Relaxed surfaces of CdSnAsSb (I212121)

Miller indices refer to the conventional cell with roughly a = 6.3 Å, b = 6.3 Å, c = 12.4 Å. A slab's termination, or an adsorbate's site, needn't be the most stable one. Unless it was free, the lattice is the bulk crystal's, which may come from another functional.

A (233) slab (14 As, 14 Cd, 14 Sb and 14 Sn atoms), relaxed in r2SCAN+rVV10 with the first 20 atoms held:
56
Lattice="11.817 0 0 4.8911 13.0599 0 0 0 25.4576" pbc="T T F"
Sb 7.118 3.294 10.747
Cd 6.336 5.957 11.051
As 2.971 1.855 11.16
Cd 1.957 4.318 11.327
Sb 10.547 0.451 11.631
Sn 9.691 3.105 11.822
As 11.17 12.166 12.024
Sn 5.406 1.602 12.168
Sb 6.996 10.786 12.359
Cd 1.323 0.389 12.663
As 14.666 9.347 12.771
Cd 13.652 11.81 12.939
Sb 10.425 7.943 13.242
Sn 9.569 10.597 13.433
As 6.157 6.598 13.636
Sn 5.284 9.094 13.779
Sb 1.983 5.218 13.97
Cd 13.018 7.881 14.274
As 9.653 3.778 14.382
Cd 8.639 6.241 14.55
As 5.002 2.49 7.279
As 13.749 12.985 7.346
Sb 1.083 0.818 7.374
Sn 5.306 5.078 7.655
Cd 7.302 1.714 8.37
Cd 12.304 11.209 8.483
Cd 11.987 3.026 8.688
As 4.636 10.049 8.716
Sn 3.579 0.904 8.821
Sb 12.39 8.394 8.759
Sn 15.771 12.58 8.959
As 8.003 7.095 9.303
Sb 9.76 11.479 9.762
Sb 3.719 5.922 9.874
Cd 6.917 9.362 9.914
Sn 14.822 8.651 10.205
As 11.265 4.719 10.473
Sn 10.332 7.309 10.453
Sb 5.413 2.375 14.928
Sn 4.487 5.06 15.109
As 0.952 0.903 15.249
Cd 8.142 1.875 15.292
Sn 12.159 3.474 15.403
Cd 3.465 0.516 15.722
Sb 13.657 12.319 15.698
As 9.49 11.212 15.983
Sb 5.34 9.814 16.509
As 12.788 8.77 16.792
Cd 8.098 9.102 16.755
Sn 16.206 12.52 17.024
Cd 3.421 7.903 17.201
Sn 11.366 6.741 17.408
Sb 8.65 6.494 17.477
Sn 11.737 11.164 17.506
As 3.765 5.355 17.682
Sb 13.056 4.526 17.976

A (121) slab (8 As, 8 Cd, 8 Sb and 8 Sn atoms), relaxed in r2SCAN+rVV10 with the first 12 atoms held:
32
Lattice="7.6638 0 0 0.188 11.8155 0 0 0 25.0829" pbc="T T F"
Cd 3.393 3.758 10.675
Sb 0.714 3.019 10.938
Cd 1.918 8.162 11.29
As 7.123 7.187 11.644
Sn 0.714 0.446 12.029
Sb 5.917 11.448 12.4
Sn 7.049 4.752 12.683
As 4.565 3.919 13.067
Cd 6.032 8.852 13.422
Sb 3.353 8.113 13.684
Cd 4.37 1.44 14.036
As 1.911 0.465 14.39
As 6.991 5.743 7.653
Sn 1.357 7.371 7.827
Sb 5.6 9.844 7.924
Cd 0.55 10.204 8.607
As 4.192 2.193 8.691
Cd 6.438 3.454 8.924
Sn 5.785 7.351 9.318
Sb 3.218 6.291 9.568
Sn 4.718 11.727 9.849
As 2.272 10.709 10.434
Sn 3.349 5.595 14.829
Sb 0.677 4.594 15.219
Sn 2.121 9.83 15.442
Cd 0.042 1.805 15.645
As 7.354 8.929 15.766
Cd 6.622 6.463 16.357
Sn 5.643 10.53 16.781
Sb 5.275 1.425 16.866
As 4.207 6.288 17.295
Sb 3.579 8.85 17.77

A (103) slab (12 As, 12 Cd, 12 Sb and 12 Sn atoms), relaxed in r2SCAN+rVV10 with the first 18 atoms held:
48
Lattice="6.2805 0 0 0 22.7842 0 0 0 24.8076" pbc="T T F"
Sb 6.23 7.397 10.666
Sb 3.089 18.789 10.666
Sn 1.57 9.62 11.162
Sn 4.71 21.012 11.162
As 3.14 0.321 11.567
As 0 11.713 11.567
Cd 4.71 2.462 11.833
Cd 1.57 13.855 11.833
Sb 3.191 4.734 12.404
Sb 0.051 16.126 12.404
Cd 4.71 7.005 12.975
Cd 1.57 18.398 12.975
As 3.14 9.147 13.241
As 0 20.539 13.241
Sn 4.71 11.241 13.646
Sn 1.57 22.633 13.646
Sb 6.23 2.071 14.142
Sb 3.089 13.463 14.142
Sb 3.948 0.528 7.423
As 3.089 5.235 7.989
As 6.072 16.747 8.011
Sn 4.536 3.078 8.444
Sb 2.666 10.011 8.594
Sn 0.825 14.354 8.627
Sb 5.972 21.666 8.707
Cd 0.943 18.923 8.83
Cd 4.056 7.596 8.887
Cd 1.767 0.654 9.328
Cd 4.415 11.826 9.713
As 3.213 14.29 9.702
As 0.323 2.875 9.949
Sn 1.592 5.165 10.168
Sn 4.627 16.473 10.167
Sn 1.487 4.387 14.641
Sn 4.732 15.695 14.64
As 3.463 17.985 14.858
As 0.073 6.57 15.106
Cd 1.275 9.034 15.094
Cd 4.908 20.206 15.48
Cd 0.916 13.264 15.921
Cd 4.083 1.937 15.978
Sb 2.832 21.978 16.101
Sn 3.965 6.506 16.181
Sb 5.806 10.849 16.214
Sn 1.395 17.782 16.364
As 2.932 4.113 16.797
As 6.229 15.626 16.818
Sb 0.808 20.332 17.385

A (101) slab (12 As, 12 Cd, 12 Sb and 12 Sn atoms), relaxed in r2SCAN+rVV10 with the first 24 atoms held:
48
Lattice="7.6638 0 0 -2.517 11.4581 0 0 0 31.3724" pbc="T T F"
As 3.147 5.471 12.02
As -1.944 11.2 12.02
Cd 0.688 4.855 12.854
Cd 3.261 10.584 12.854
Sb 4.344 1.436 13.488
Sb -0.746 7.165 13.488
Cd 1.665 0.974 14.122
Cd 4.238 6.703 14.122
As 0.492 3.221 14.956
As 3.066 8.95 14.956
Sn 5.672 2.616 15.645
Sn 0.582 8.345 15.645
Sb 4.353 4.985 16.32
Sb -0.738 10.714 16.32
Sn 1.705 4.398 16.995
Sn 4.278 10.127 16.995
As 5.598 0.928 17.684
As 0.508 6.657 17.684
Cd 3.139 0.311 18.518
Cd 5.713 6.04 18.518
Sb 1.705 2.621 19.152
Sb 4.278 8.35 19.152
Cd 6.689 2.159 19.786
Cd 1.599 7.888 19.786
Sb 2.069 6.476 7.393
Sb 5.171 10.532 7.864
Cd 2.768 3.985 8.111
Cd -0.333 6.064 8.785
Cd 2.627 11.307 8.81
As 5.53 8.129 9.212
As 3.335 1.827 9.343
Sn 0.729 1.116 9.804
Sn 3.127 7.128 9.945
Sb -0.577 3.751 10.447
Sb 1.818 9.467 10.716
Sn 4.452 3.245 11.358
Sn -0.837 8.969 11.372
As 5.607 4.359 20.551
As 0.396 10.154 20.633
Sn 3.101 4 21.267
Sn 5.55 9.592 21.281
Sb 6.419 0.339 21.924
Sn -0.732 6.127 21.949
Sb 2.387 6.583 22.282
As 4.964 7.568 22.933
Cd 0.858 1.615 23.025
Sn 1.31 11.12 23.045
As 3.241 2.351 23.341

A (211) slab (8 As, 8 Cd, 8 Sb and 8 Sn atoms), relaxed in r2SCAN+rVV10 with the first 12 atoms held:
32
Lattice="7.6638 0 0 -0.1222 11.7306 0 0 0 25.0323" pbc="T T F"
Cd 5.468 10.397 10.595
As 3.009 11.34 11.028
Cd 4.492 6.387 11.359
Sb 1.812 7.097 11.691
Sn 3.057 2.072 11.998
As 0.573 2.935 12.31
Sn 1.812 9.695 12.723
Sb 6.828 10.535 13.03
Cd 0.378 5.381 13.361
As 5.583 6.323 13.794
Cd 7.065 1.37 14.126
Sb 4.386 2.08 14.457
Sb 1.862 8.728 7.271
Sn 4.69 9.063 7.452
As 0.157 4.73 8.126
Sb 6.667 0.361 8.514
Cd 2.559 4.186 8.631
Cd 1.324 10.915 8.974
Sn 0.482 7.186 9.2
As 5.635 7.903 9.604
Sn 7.153 2.767 9.858
Sb 4.564 3.779 10.369
Sn 5.496 8.704 14.897
As 2.944 9.771 15.128
Sn 4.529 4.699 15.465
Cd 2.398 0.62 15.752
Sb 1.946 5.628 15.781
Cd 1.162 8.261 16.347
As 0.096 1.261 16.764
Sn 0.271 3.787 16.862
Sb 6.323 7.907 17.543
As 5.876 5.236 17.7

A (213) slab (10 As, 10 Cd, 10 Sb and 10 Sn atoms), relaxed in r2SCAN+rVV10 with the first 15 atoms held:
40
Lattice="7.6638 0 0 2.5076 13.8543 0 0 0 25.738" pbc="T T F"
Sn 3.221 7.995 11.019
As 5.72 12.516 11.227
Sn 6.917 10.173 11.521
Sb 6.983 0.807 11.874
Cd 3.261 12.294 12.24
As 3.132 3.037 12.484
Cd 4.304 0.645 12.642
Sb 6.992 5.205 13.008
Sn 0.648 2.766 13.361
As 3.147 7.288 13.569
Sn 4.344 4.944 13.864
Sb 6.917 9.433 14.217
Cd 8.352 7.066 14.583
As 3.066 11.663 14.826
Cd 4.238 9.271 14.984
Sb 4.658 12.001 6.759
As 5.746 0.481 7.852
Sb 2.09 2.207 8.293
Cd 2.302 12.353 8.265
Cd 5.067 9.901 8.358
Sb 2.525 6.504 8.806
Sn 5.877 13.584 8.787
Sn 7.166 2.088 9.453
Cd 7.609 6.33 9.657
Cd 3.23 4.096 10.049
As 5.743 8.269 10.216
As 6.054 4.394 10.409
Sb 9.562 10.495 10.552
Sb 6.616 13.764 15.398
Sn 8.223 11.46 15.622
As 0.665 1.865 15.882
Cd 5.773 1.934 16.245
Sb 4.429 4.416 16.69
Cd 1.664 4.033 16.784
Sn 4.101 13.254 16.78
As 8.268 6.367 17.196
Sn 5.732 6.842 17.35
Sn 2.042 8.549 17.55
Sb 5.343 9.506 17.903
As 7.857 10.365 18.068

A (012) slab (10 As, 10 Cd, 10 Sb and 10 Sn atoms), relaxed in r2SCAN+rVV10:
40
Lattice="6.3603 0 0 0 17.6866 0 0 0 23.455" pbc="T T F"
Sb 4.621 10.9 6.824
Sb 4.672 2.286 7.102
As 4.562 15.624 7.074
As 4.897 6.742 7.186
Cd 5.736 13.356 7.655
Cd 6.085 17.604 7.829
Sn 6.113 8.929 7.937
Sn 6.036 4.562 7.961
Sb 1.731 13.224 9.248
Sn 3.3 15.57 9.319
Cd 3.312 6.909 9.378
As 1.732 0.025 9.527
Cd 3.554 11.055 9.477
Sn 3.279 2.146 9.563
As 1.713 9.014 9.648
Sb 1.797 4.546 9.685
Cd 0.02 0.095 11.573
Sn 0.21 13.239 11.612
As 4.826 2.269 11.728
As 4.995 11.112 11.728
Sb 4.828 15.457 11.704
Sb 4.828 6.767 11.751
Sn 0.21 8.985 11.843
Cd 0.02 4.443 11.882
As 1.713 13.211 13.807
Sb 1.797 17.679 13.77
Sn 3.279 2.391 13.892
As 1.732 4.513 13.928
Cd 3.554 11.169 13.978
Sn 3.3 6.654 14.136
Cd 3.312 15.315 14.077
Sb 1.731 9.001 14.207
Sn 6.113 13.295 15.518
Sn 6.036 17.662 15.494
Cd 6.085 4.621 15.626
Cd 5.736 8.868 15.8
As 4.897 15.482 16.269
Sb 4.672 2.252 16.353
As 4.562 6.601 16.381
Sb 4.621 11.325 16.631

A (314) slab (14 As, 14 Cd, 14 Sb and 14 Sn atoms), relaxed in r2SCAN+rVV10 with the first 20 atoms held:
56
Lattice="7.6638 0 0 -2.5829 19.2259 0 0 0 26.1087" pbc="T T F"
Sb 1.901 10.358 11.35
Sb 6.983 0.656 11.377
Sn 3.221 7.894 11.403
Cd -1.829 17.488 11.452
Cd 4.304 0.401 12.119
Sn -0.746 9.995 12.167
As 5.72 12.357 12.161
As 3.132 2.795 12.253
Sb 6.992 4.883 13.037
Sn 0.648 2.42 13.091
Cd 3.261 12.013 13.14
Sb 1.827 14.407 13.065
As 3.147 6.882 13.849
Cd -0.852 14.152 13.806
Sn 4.344 4.52 13.855
As -2.025 16.546 13.941
Sb 1.836 18.634 14.725
Cd 0.688 6.538 14.827
Sb -0.746 8.933 14.753
Sn 3.155 16.171 14.779
Sb 4.548 12.018 7.543
Sb 2.307 1.984 7.768
As 3.658 18.388 7.796
As 5.987 3.808 8.4
Sn 1.255 19.068 8.573
As 0.56 14.055 8.689
Sn 7.303 1.589 8.789
Cd 5.143 9.818 8.981
Cd 2.191 12.014 9.086
Sb 2.22 6.285 9.344
Sb 4.386 16.182 9.451
Sn 5.854 13.402 9.62
Cd 3.651 3.847 9.699
Cd -0.272 5.23 10.141
Sn 1.864 15.483 10.468
As 5.796 8.067 10.717
As 0.602 17.746 10.666
As 0.682 1.352 15.529
Cd 4.235 8.648 15.558
As 3.066 11.035 15.626
Sn -0.79 18.157 15.652
Cd 5.807 1.4 16.028
Sn 0.545 10.791 16.369
Sb -1.022 13.116 16.451
Cd 1.696 3.387 16.717
Sb 4.435 3.748 16.655
As 2.975 14.877 17.111
As 0.606 5.611 17.445
Sn 5.747 6.08 17.594
Cd 0.381 15.222 17.622
Sn 4.098 12.407 17.701
Sn 2.009 7.744 17.978
Cd 4.771 16.373 18.066
Sb -0.604 17.728 18.434
Sb 5.328 8.65 18.475
As 0.169 9.486 18.713

A (101) slab (12 As, 12 Cd, 12 Sb and 12 Sn atoms), relaxed in r2SCAN+rVV10 with the first 22 atoms held:
48
Lattice="7.6638 0 0 -2.517 11.4581 0 0 0 31.3724" pbc="T T F"
Cd 3.327 3.669 12.22
Cd -1.763 9.398 12.22
Sb 6.983 0.25 12.854
Sb 1.893 5.979 12.854
Cd -0.787 5.517 13.488
Cd 1.787 11.246 13.488
As 3.132 2.036 14.322
As 5.705 7.765 14.322
Sn 0.648 1.43 15.012
Sn 3.221 7.159 15.012
Sb -0.672 3.8 15.686
Sb 1.901 9.529 15.686
Sn 4.344 3.212 16.361
Sn -0.746 8.942 16.361
As 3.147 5.471 17.05
As -1.944 11.2 17.05
Cd 0.688 4.855 17.885
Cd 3.261 10.584 17.885
Sb 4.344 1.436 18.518
Sb -0.746 7.165 18.518
Cd 1.665 0.974 19.152
Cd 4.238 6.703 19.152
Sb -0.048 9.443 7.381
As 5.95 0.927 8.502
Cd 5.064 10.273 8.482
Cd 1.703 4.947 8.68
As 0.23 7.133 8.851
Sn 5.455 5.631 9.015
Sn 1.034 11.434 9.178
Sb 2.057 2.46 9.917
Sb 4.472 8.097 10.12
Sn 6.963 2.045 10.674
Sn 1.804 7.952 10.87
As 5.81 4.329 11.35
As 0.631 10.187 11.466
As 3.017 8.958 19.883
As 0.688 3.295 20.021
Sn 5.877 2.633 20.584
Sn 0.612 8.317 20.662
Sb 4.338 4.865 21.317
Sb -1.06 10.535 21.323
Sn 3.875 10.015 22.112
Sn 1.739 4.067 22.422
Cd 3.372 0.561 22.544
As 5.853 1.093 22.775
As 0.877 6.765 22.797
Cd 5.411 6.764 23.071
Sb 2.959 8.1 24.056

A (001) slab (12 As, 12 Cd, 12 Sb and 12 Sn atoms), relaxed in r2SCAN+rVV10:
48
Lattice="6.3603 0 0 0 12.5609 0 0 0 33.0573" pbc="T T F"
Sb 5.334 0.553 7.089
Sb 1.094 2.512 7.067
Sn 3.199 1.529 8.759
Cd 0.278 4.222 9.082
Cd 6.028 11.345 9.098
Sn 2.347 8.611 9.164
As 1.736 6.212 10.122
As 4.678 9.375 10.287
As 1.793 12.439 10.317
As 4.611 3.126 10.358
Cd 0.087 1.537 11.584
Cd 0.068 7.782 11.581
Sn 3.198 4.772 11.819
Sn 3.303 10.986 11.9
Sb 4.894 0.103 13.448
Sb 1.597 3.101 13.386
Sb 4.833 6.391 13.413
Sb 1.598 9.344 13.392
Sn 0.023 4.714 15.042
Cd 3.208 1.587 15.095
Cd 3.198 7.87 15.134
Sn 0.059 10.983 15.071
As 1.615 0 16.529
As 4.852 3.139 16.521
As 1.569 6.28 16.529
As 4.852 9.422 16.536
Cd 3.198 4.691 17.923
Sn 0.059 1.578 17.986
Sn 0.023 7.847 18.015
Cd 3.208 10.974 17.962
Sb 4.833 6.17 19.644
Sb 4.894 12.458 19.61
Sb 1.598 3.217 19.666
Sb 1.597 9.46 19.671
Sn 3.303 1.575 21.157
Sn 3.198 7.789 21.238
Cd 0.068 4.779 21.476
Cd 0.087 11.024 21.473
As 1.793 0.122 22.74
As 4.611 9.435 22.699
As 4.678 3.186 22.77
As 1.736 6.349 22.935
Sn 2.347 3.95 23.893
Cd 6.028 1.216 23.959
Cd 0.278 8.339 23.976
Sn 3.199 11.032 24.299
Sb 1.094 10.049 25.99
Sb 5.334 12.008 25.969

A (121) slab (16 As, 16 Cd, 16 Sb and 16 Sn atoms), relaxed in r2SCAN+rVV10 with the first 24 atoms held:
64
Lattice="11.817 0 0 -0.2439 15.3257 0 0 0 25.3656" pbc="T T F"
Cd 10.372 6.888 10.958
Cd 10.25 14.551 10.958
Sb 9.712 1.892 11.221
Sb 9.59 9.555 11.221
Cd 3.056 0.77 11.572
Cd 2.934 8.432 11.572
As 2.042 3.213 11.927
As 1.92 10.876 11.927
Sn 7.139 1.851 12.311
Sn 7.017 9.514 12.311
Sb 6.283 4.486 12.683
Sb 6.161 12.149 12.683
Sn 11.424 3.248 12.966
Sn 11.302 10.911 12.966
As 10.551 5.718 13.35
As 10.429 13.381 13.35
Cd 3.69 4.33 13.704
Cd 3.568 11.993 13.704
Sb 2.908 6.997 13.967
Sb 2.786 14.66 13.967
Cd 8.069 5.875 14.319
Cd 7.947 13.537 14.319
As 7.177 0.655 14.673
As 7.055 8.318 14.673
Sn 0.107 0.738 7.383
As 0.393 3.37 7.838
As 0.532 11.009 7.785
Sb 4.809 4.5 8.204
Sn 2.071 8.914 8.207
Sb 4.436 12.493 8.215
Sb 9.087 0.834 8.409
Cd 6.363 2.201 8.696
Cd 4.815 9.86 8.855
As 8.694 6.243 8.969
As 8.538 13.616 9.088
Cd 10.098 4.125 9.162
Cd 10.164 11.361 9.154
Sn 2.221 4.249 9.495
Sn 1.932 12.285 9.604
Sb 1.159 6.883 9.847
Sb 0.96 14.922 9.804
Sn 6.473 5.737 10.145
Sn 6.152 13.469 10.216
As 5.554 0.61 10.635
As 5.453 8.176 10.691
Sn 0.313 6.907 15.094
Sn 0.274 14.528 15.091
Sb 11.285 1.818 15.415
Sb 11.184 9.602 15.485
Sn 4.649 0.747 15.717
Cd 8.524 2.605 15.893
Cd 8.396 10.195 15.908
Sn 4.743 7.904 15.95
As 3.776 10.455 15.968
As 3.962 3.262 16.162
Cd 1.361 3.637 16.484
Cd 1.352 11.267 16.559
Sn 6.07 4.921 16.774
Sn 5.21 12.33 16.962
Sb 9.011 5.135 17.055
Sb 7.919 12.624 17.109
As 11.695 5.623 17.342
As 0.999 13.67 17.53
Sb 3.538 14.398 17.974
